Relaxed surfaces of TiVO4 (C2/m)

Miller indices refer to the conventional cell with roughly a = 12.2 Å, b = 3.7 Å, c = 6.4 Å, beta = 107.0°. A slab's termination, or an adsorbate's site, needn't be the most stable one. Unless it was free, the lattice is the bulk crystal's, which may come from another functional.

A (001) slab with OH added as an adsorbate (1 H, 33 O, 8 Ti and 8 V atoms, net moment 7 μB), relaxed in r2SCAN+U with the first 14 atoms held:
50
Lattice="1.8704 6.1013 0 -7.4815 0 0 0 0 25.467" pbc="T T F"
O -3.748 0.99 6.133
O -0.007 0.99 6.133
O -3.747 4.797 6.218
O -0.006 4.797 6.217
O -5.618 3.219 6.375
O -1.877 3.219 6.375
Ti -3.746 2.7 6.609
Ti -0.006 2.7 6.608
V -5.619 5.221 6.651
V -1.878 5.221 6.651
O -5.618 5.376 8.324
O -1.876 5.376 8.324
O -3.747 2.58 8.497
O -0.006 2.58 8.497
V 0.007 2.828 10.164
V -3.755 2.857 10.161
O -3.749 4.786 10.21
O -0.004 4.781 10.22
Ti -1.866 5.26 10.23
Ti -5.618 5.318 10.277
O -5.62 3.182 10.626
O -1.873 3.177 10.609
O -3.74 0.944 10.67
O -0.001 0.961 10.682
O -3.744 2.904 12.345
O -5.616 5.178 12.309
O -1.873 5.151 12.257
O -0.006 2.88 12.402
Ti -3.752 0.831 12.673
V -1.872 3.243 12.733
O -5.601 1.306 12.79
O -1.88 1.322 12.796
V -5.621 3.259 12.757
Ti 0.006 0.825 12.925
O -5.642 3.559 14.422
O -1.897 3.601 14.418
O -3.718 0.567 14.604
O 0.011 0.768 14.765
Ti -1.989 3.512 16.244
V -3.704 0.713 16.269
Ti -5.668 3.528 16.289
V -0.259 1.005 16.549
O -0.04 2.911 16.506
O -3.737 3.615 16.481
O -5.156 1.453 16.708
O -2.126 1.55 16.659
O 1.486 5.153 16.748
O -1.659 5.26 16.939
O 0.147 0.983 18.304
H -7.17 0.109 18.669

A (001) slab with OH added as an adsorbate (1 H, 33 O, 8 Ti and 8 V atoms, net moment 7 μB), relaxed in r2SCAN+U with the first 14 atoms held:
50
Lattice="1.8704 6.1013 0 -7.4815 0 0 0 0 25.467" pbc="T T F"
O -3.748 0.99 6.133
O -0.007 0.99 6.133
O -3.747 4.797 6.218
O -0.006 4.797 6.217
O -5.618 3.219 6.375
O -1.877 3.219 6.375
Ti -3.746 2.7 6.609
Ti -0.006 2.7 6.608
V -5.619 5.221 6.651
V -1.878 5.221 6.651
O -5.618 5.376 8.324
O -1.876 5.376 8.324
O -3.747 2.58 8.497
O -0.006 2.58 8.497
V 0.004 2.821 10.164
V -3.758 2.856 10.162
O -3.747 4.786 10.209
O -0.006 4.779 10.218
Ti -1.869 5.255 10.229
Ti -5.624 5.319 10.276
O -5.622 3.176 10.623
O -1.873 3.174 10.616
O -3.743 0.943 10.674
O -0.01 0.961 10.678
O -3.745 2.911 12.341
O -1.871 5.15 12.271
O -5.623 5.17 12.304
O -0.01 2.882 12.412
Ti -3.758 0.834 12.663
V -1.872 3.241 12.747
O -5.606 1.308 12.777
O -1.889 1.324 12.804
V -5.622 3.262 12.76
Ti 0.003 0.815 12.94
O -5.607 3.549 14.429
O -1.899 3.58 14.446
O -3.76 0.676 14.621
O 0.018 0.739 14.753
V -3.77 0.789 16.273
Ti -5.623 3.442 16.29
Ti -1.927 3.387 16.254
O -0.033 2.905 16.55
O -3.726 3.128 16.542
V -0.071 0.953 16.593
O -2.024 1.398 16.606
O -5.411 1.313 16.656
O -5.732 5.079 16.794
O -1.815 5.253 16.802
O 0.031 0.958 18.393
H -7.368 0.094 18.808

A (001) slab with O added as an adsorbate (33 O, 8 Ti and 8 V atoms, net moment 6 μB), relaxed in r2SCAN+U with the first 14 atoms held:
49
Lattice="1.8704 6.1013 0 -7.4815 0 0 0 0 25.467" pbc="T T F"
O -3.748 0.99 6.133
O -0.007 0.99 6.133
O -3.747 4.797 6.218
O -0.006 4.797 6.217
O -5.618 3.219 6.375
O -1.877 3.219 6.375
Ti -3.746 2.7 6.609
Ti -0.006 2.7 6.608
V -5.619 5.221 6.651
V -1.878 5.221 6.651
O -5.618 5.376 8.324
O -1.876 5.376 8.324
O -3.747 2.58 8.497
O -0.006 2.58 8.497
V 0.004 2.816 10.161
V -3.757 2.862 10.161
O -3.747 4.784 10.209
O -0.006 4.777 10.219
Ti -1.864 5.247 10.224
Ti -5.626 5.329 10.296
O -0.013 0.966 10.646
O -5.625 3.159 10.636
O -1.87 3.176 10.619
O -3.74 0.939 10.671
O -3.744 2.923 12.327
O -1.865 5.148 12.283
O -5.632 5.153 12.309
O -0.01 2.884 12.433
Ti -3.762 0.838 12.634
V -1.875 3.238 12.746
V -5.622 3.266 12.731
O -5.584 1.315 12.777
O -1.912 1.34 12.799
Ti -0.001 0.825 13.004
O -5.565 3.517 14.45
O -1.92 3.569 14.471
O -3.753 0.708 14.658
O -0.001 0.794 14.714
Ti -5.617 3.343 16.249
V -3.733 0.812 16.288
Ti -1.865 3.333 16.253
O -0.009 2.982 16.535
O -1.955 1.346 16.603
O -3.736 2.964 16.571
O -5.529 1.316 16.655
V 0.042 0.792 16.813
O -5.583 5.127 16.762
O -1.861 5.27 16.792
O -0.039 1.025 18.369

A (001) slab (32 O, 8 Ti and 8 V atoms, net moment 8 μB), relaxed in r2SCAN+U with the first 14 atoms held:
48
Lattice="1.8704 6.1013 0 -7.4815 0 0 0 0 25.467" pbc="T T F"
O -3.748 0.99 6.133
O -0.007 0.99 6.133
O -3.747 4.797 6.218
O -0.006 4.797 6.217
O -5.618 3.219 6.375
O -1.877 3.219 6.375
Ti -3.746 2.7 6.609
Ti -0.006 2.7 6.608
V -5.619 5.221 6.651
V -1.878 5.221 6.651
O -5.618 5.376 8.324
O -1.876 5.376 8.324
O -3.747 2.58 8.497
O -0.006 2.58 8.497
V 0.005 2.826 10.166
V -3.758 2.853 10.161
O -3.744 4.785 10.203
O -0.009 4.78 10.21
Ti -1.871 5.258 10.235
Ti -5.622 5.294 10.263
O -5.618 3.18 10.61
O -1.876 3.181 10.62
O -3.747 0.947 10.681
O -0.006 0.952 10.671
O -5.618 5.152 12.286
O -1.877 5.154 12.286
O -3.75 2.935 12.373
O -0.004 2.902 12.388
Ti -3.757 0.842 12.675
Ti 0 0.827 12.831
O -5.596 1.338 12.761
O -1.898 1.336 12.765
V -1.873 3.247 12.761
V -5.623 3.273 12.805
O -5.66 3.548 14.495
O -1.84 3.51 14.481
O -3.764 0.696 14.64
O 0.01 0.721 14.624
V -3.749 0.755 16.299
Ti -1.909 3.327 16.291
V 0.014 0.868 16.403
Ti -5.614 3.448 16.362
O -3.723 3.142 16.557
O -5.41 1.297 16.732
O -2.034 1.345 16.665
O -0.003 2.825 16.702
O -1.798 5.205 16.795
O -5.694 5.112 16.93

A (001) slab with O2H added as an adsorbate (1 H, 34 O, 8 Ti and 8 V atoms, net moment 7 μB), relaxed in r2SCAN+U with the first 14 atoms held:
51
Lattice="1.8704 6.1013 0 -7.4815 0 0 0 0 25.467" pbc="T T F"
O -3.748 0.99 6.133
O -0.007 0.99 6.133
O -3.747 4.797 6.218
O -0.006 4.797 6.217
O -5.618 3.219 6.375
O -1.877 3.219 6.375
Ti -3.746 2.7 6.609
Ti -0.006 2.7 6.608
V -5.619 5.221 6.651
V -1.878 5.221 6.651
O -5.618 5.376 8.324
O -1.876 5.376 8.324
O -3.747 2.58 8.497
O -0.006 2.58 8.497
V 0.001 2.828 10.161
V -3.747 2.861 10.163
O -3.75 4.789 10.21
O -0.001 4.78 10.216
Ti -1.864 5.246 10.227
Ti -5.619 5.319 10.281
O -5.623 3.171 10.634
O -1.868 3.189 10.597
O -3.733 0.941 10.662
O -0.004 0.963 10.677
O -3.739 2.916 12.322
O -5.63 5.162 12.306
O -1.863 5.156 12.272
O -0.007 2.893 12.434
Ti -3.742 0.844 12.638
V -5.619 3.248 12.733
O -5.593 1.307 12.769
O -1.885 1.329 12.778
V -1.879 3.255 12.785
Ti -0.002 0.821 12.918
O -5.549 3.504 14.438
O -1.97 3.582 14.457
O -3.706 0.741 14.625
O -0.004 0.727 14.71
Ti -5.699 3.243 16.239
V -3.774 0.923 16.255
Ti -1.899 3.502 16.322
O -5.664 1.343 16.544
O -0.024 3.156 16.484
V -0.095 0.688 16.565
O -3.722 2.846 16.635
O -1.786 1.252 16.655
O -5.53 5.121 16.771
O -1.983 5.184 16.83
O 0.004 1.071 18.394
O -6.336 0.552 19.057
H -6.378 1.063 19.878

A (001) slab with O2H added as an adsorbate (1 H, 34 O, 8 Ti and 8 V atoms, net moment 7 μB), relaxed in r2SCAN+U with the first 14 atoms held:
51
Lattice="1.8704 6.1013 0 -7.4815 0 0 0 0 25.467" pbc="T T F"
O -3.748 0.99 6.133
O -0.007 0.99 6.133
O -3.747 4.797 6.218
O -0.006 4.797 6.217
O -5.618 3.219 6.375
O -1.877 3.219 6.375
Ti -3.746 2.7 6.609
Ti -0.006 2.7 6.608
V -5.619 5.221 6.651
V -1.878 5.221 6.651
O -5.618 5.376 8.324
O -1.876 5.376 8.324
O -3.747 2.58 8.497
O -0.006 2.58 8.497
V 0.004 2.826 10.162
V -3.755 2.862 10.162
O -3.749 4.789 10.211
O -0.006 4.779 10.219
Ti -1.866 5.251 10.228
Ti -5.624 5.319 10.281
O -5.623 3.181 10.62
O -1.871 3.181 10.61
O -3.734 0.94 10.665
O -0.018 0.963 10.675
O -3.74 2.911 12.325
O -5.63 5.171 12.309
O -1.87 5.152 12.273
O -0.009 2.886 12.419
Ti -3.759 0.837 12.646
O -5.604 1.305 12.744
V -1.875 3.241 12.749
V -5.619 3.256 12.746
O -1.893 1.321 12.806
Ti 0 0.827 12.932
O -5.545 3.507 14.424
O -1.904 3.569 14.445
O -3.817 0.7 14.625
O 0.029 0.788 14.737
V -3.701 0.798 16.265
Ti -1.845 3.322 16.251
Ti -5.586 3.358 16.276
O -1.973 1.311 16.518
O -3.703 2.924 16.534
O -0.003 2.926 16.472
V 0.114 0.798 16.586
O -5.473 1.298 16.754
O -5.553 5.036 16.759
O -1.832 5.236 16.766
O -0.32 1.118 18.358
H -5.993 0.91 18.878
O -6.788 0.369 19.03

A (001) slab with O2H added as an adsorbate (1 H, 34 O, 8 Ti and 8 V atoms, net moment 7 μB), relaxed in r2SCAN+U with the first 14 atoms held:
51
Lattice="1.8704 6.1013 0 -7.4815 0 0 0 0 25.467" pbc="T T F"
O -3.748 0.99 6.133
O -0.007 0.99 6.133
O -3.747 4.797 6.218
O -0.006 4.797 6.217
O -5.618 3.219 6.375
O -1.877 3.219 6.375
Ti -3.746 2.7 6.609
Ti -0.006 2.7 6.608
V -5.619 5.221 6.651
V -1.878 5.221 6.651
O -5.618 5.376 8.324
O -1.876 5.376 8.324
O -3.747 2.58 8.497
O -0.006 2.58 8.497
V -0.002 2.823 10.163
V -3.75 2.855 10.163
O -3.749 4.786 10.208
O -0.001 4.778 10.215
Ti -1.867 5.247 10.227
Ti -5.622 5.318 10.278
O -5.623 3.166 10.636
O -1.871 3.184 10.599
O -3.744 0.941 10.669
O -0.005 0.961 10.678
O -3.743 2.92 12.333
O -5.626 5.16 12.306
O -1.864 5.152 12.272
O -0.011 2.892 12.426
Ti -3.745 0.839 12.647
V -5.62 3.254 12.741
O -5.596 1.311 12.787
O -1.89 1.334 12.771
V -1.878 3.257 12.791
Ti -0.006 0.82 12.923
O -5.582 3.515 14.447
O -1.947 3.576 14.469
O -3.686 0.71 14.626
O -0.028 0.723 14.71
Ti -5.698 3.242 16.247
V -3.778 0.909 16.253
Ti -1.897 3.491 16.33
O -5.653 1.332 16.506
O -0.036 3.09 16.534
V -0.124 0.704 16.572
O -3.728 2.839 16.626
O -1.813 1.214 16.68
O -5.522 5.11 16.781
O -2.011 5.168 16.849
O 0.109 0.988 18.383
H -4.255 5.693 18.464
O -6.282 0.387 19.009

A (001) slab (32 O, 8 Ti and 8 V atoms, net moment 8 μB), relaxed in r2SCAN+U with the first 14 atoms held:
48
Lattice="1.8704 6.1013 0 -7.4815 0 0 0 0 25.467" pbc="T T F"
O -3.748 0.99 6.133
O -0.007 0.99 6.133
O -3.747 4.797 6.218
O -0.006 4.797 6.217
O -5.618 3.219 6.375
O -1.877 3.219 6.375
Ti -3.746 2.7 6.609
Ti -0.006 2.7 6.608
V -5.619 5.221 6.651
V -1.878 5.221 6.651
O -5.618 5.376 8.324
O -1.876 5.376 8.324
O -3.747 2.58 8.497
O -0.006 2.58 8.497
V -0.002 2.831 10.163
V -3.75 2.854 10.164
O -3.747 4.788 10.204
O -0.005 4.783 10.207
Ti -1.87 5.253 10.232
Ti -5.622 5.298 10.267
O -5.621 3.174 10.617
O -1.872 3.19 10.602
O -3.743 0.944 10.683
O -0.008 0.959 10.682
O -3.743 2.928 12.34
O -5.627 5.153 12.283
O -1.867 5.161 12.285
O -0.01 2.914 12.408
Ti -3.75 0.846 12.667
Ti -0.006 0.835 12.826
O -5.597 1.318 12.773
O -1.897 1.335 12.777
V -5.616 3.269 12.771
V -1.88 3.266 12.8
O -5.553 3.532 14.457
O -1.934 3.564 14.477
O -0.012 0.727 14.627
O -3.732 0.742 14.683
V -3.738 0.909 16.317
Ti -5.624 3.406 16.306
Ti -1.858 3.461 16.343
V -0.005 0.858 16.397
O 0.004 3.021 16.505
O -3.734 2.853 16.633
O -5.688 1.307 16.743
O -1.778 1.291 16.759
O -5.561 5.131 16.786
O -1.904 5.144 16.87

A (001) slab with OH added as an adsorbate (1 H, 33 O, 8 Ti and 8 V atoms, net moment 7 μB), relaxed in r2SCAN+U with the first 14 atoms held:
50
Lattice="1.8704 6.1013 0 -7.4815 0 0 0 0 25.467" pbc="T T F"
O -3.748 0.99 6.133
O -0.007 0.99 6.133
O -3.747 4.797 6.218
O -0.006 4.797 6.217
O -5.618 3.219 6.375
O -1.877 3.219 6.375
Ti -3.746 2.7 6.609
Ti -0.006 2.7 6.608
V -5.619 5.221 6.651
V -1.878 5.221 6.651
O -5.618 5.376 8.324
O -1.876 5.376 8.324
O -3.747 2.58 8.497
O -0.006 2.58 8.497
V -3.733 2.842 10.166
V -0.021 2.849 10.164
O -3.751 4.788 10.2
O -0.003 4.787 10.199
Ti -5.618 5.249 10.24
Ti -1.879 5.234 10.245
O -1.877 3.197 10.532
O -5.617 3.184 10.613
O -3.733 0.944 10.69
O -0.022 0.95 10.682
O -1.875 5.148 12.289
O -5.619 5.166 12.272
O -3.735 2.935 12.387
O -0.019 2.935 12.38
Ti -3.734 0.85 12.67
Ti -0.018 0.861 12.66
O -5.621 1.331 12.761
O -1.874 1.319 12.823
V -5.617 3.266 12.797
V -1.876 3.294 12.977
O -5.632 3.548 14.474
O -3.785 0.708 14.615
O 0.027 0.671 14.632
O -1.857 3.502 14.599
V -3.794 0.795 16.269
V 0.012 0.85 16.264
Ti -5.612 3.414 16.341
O -1.941 1.268 16.643
O 0.043 2.781 16.605
O -3.786 2.899 16.581
O -5.539 1.211 16.664
Ti -1.903 3.231 16.784
O -1.85 5.293 16.766
O -5.651 5.108 16.853
O -1.872 3.358 18.59
H -1.812 4.22 19.01
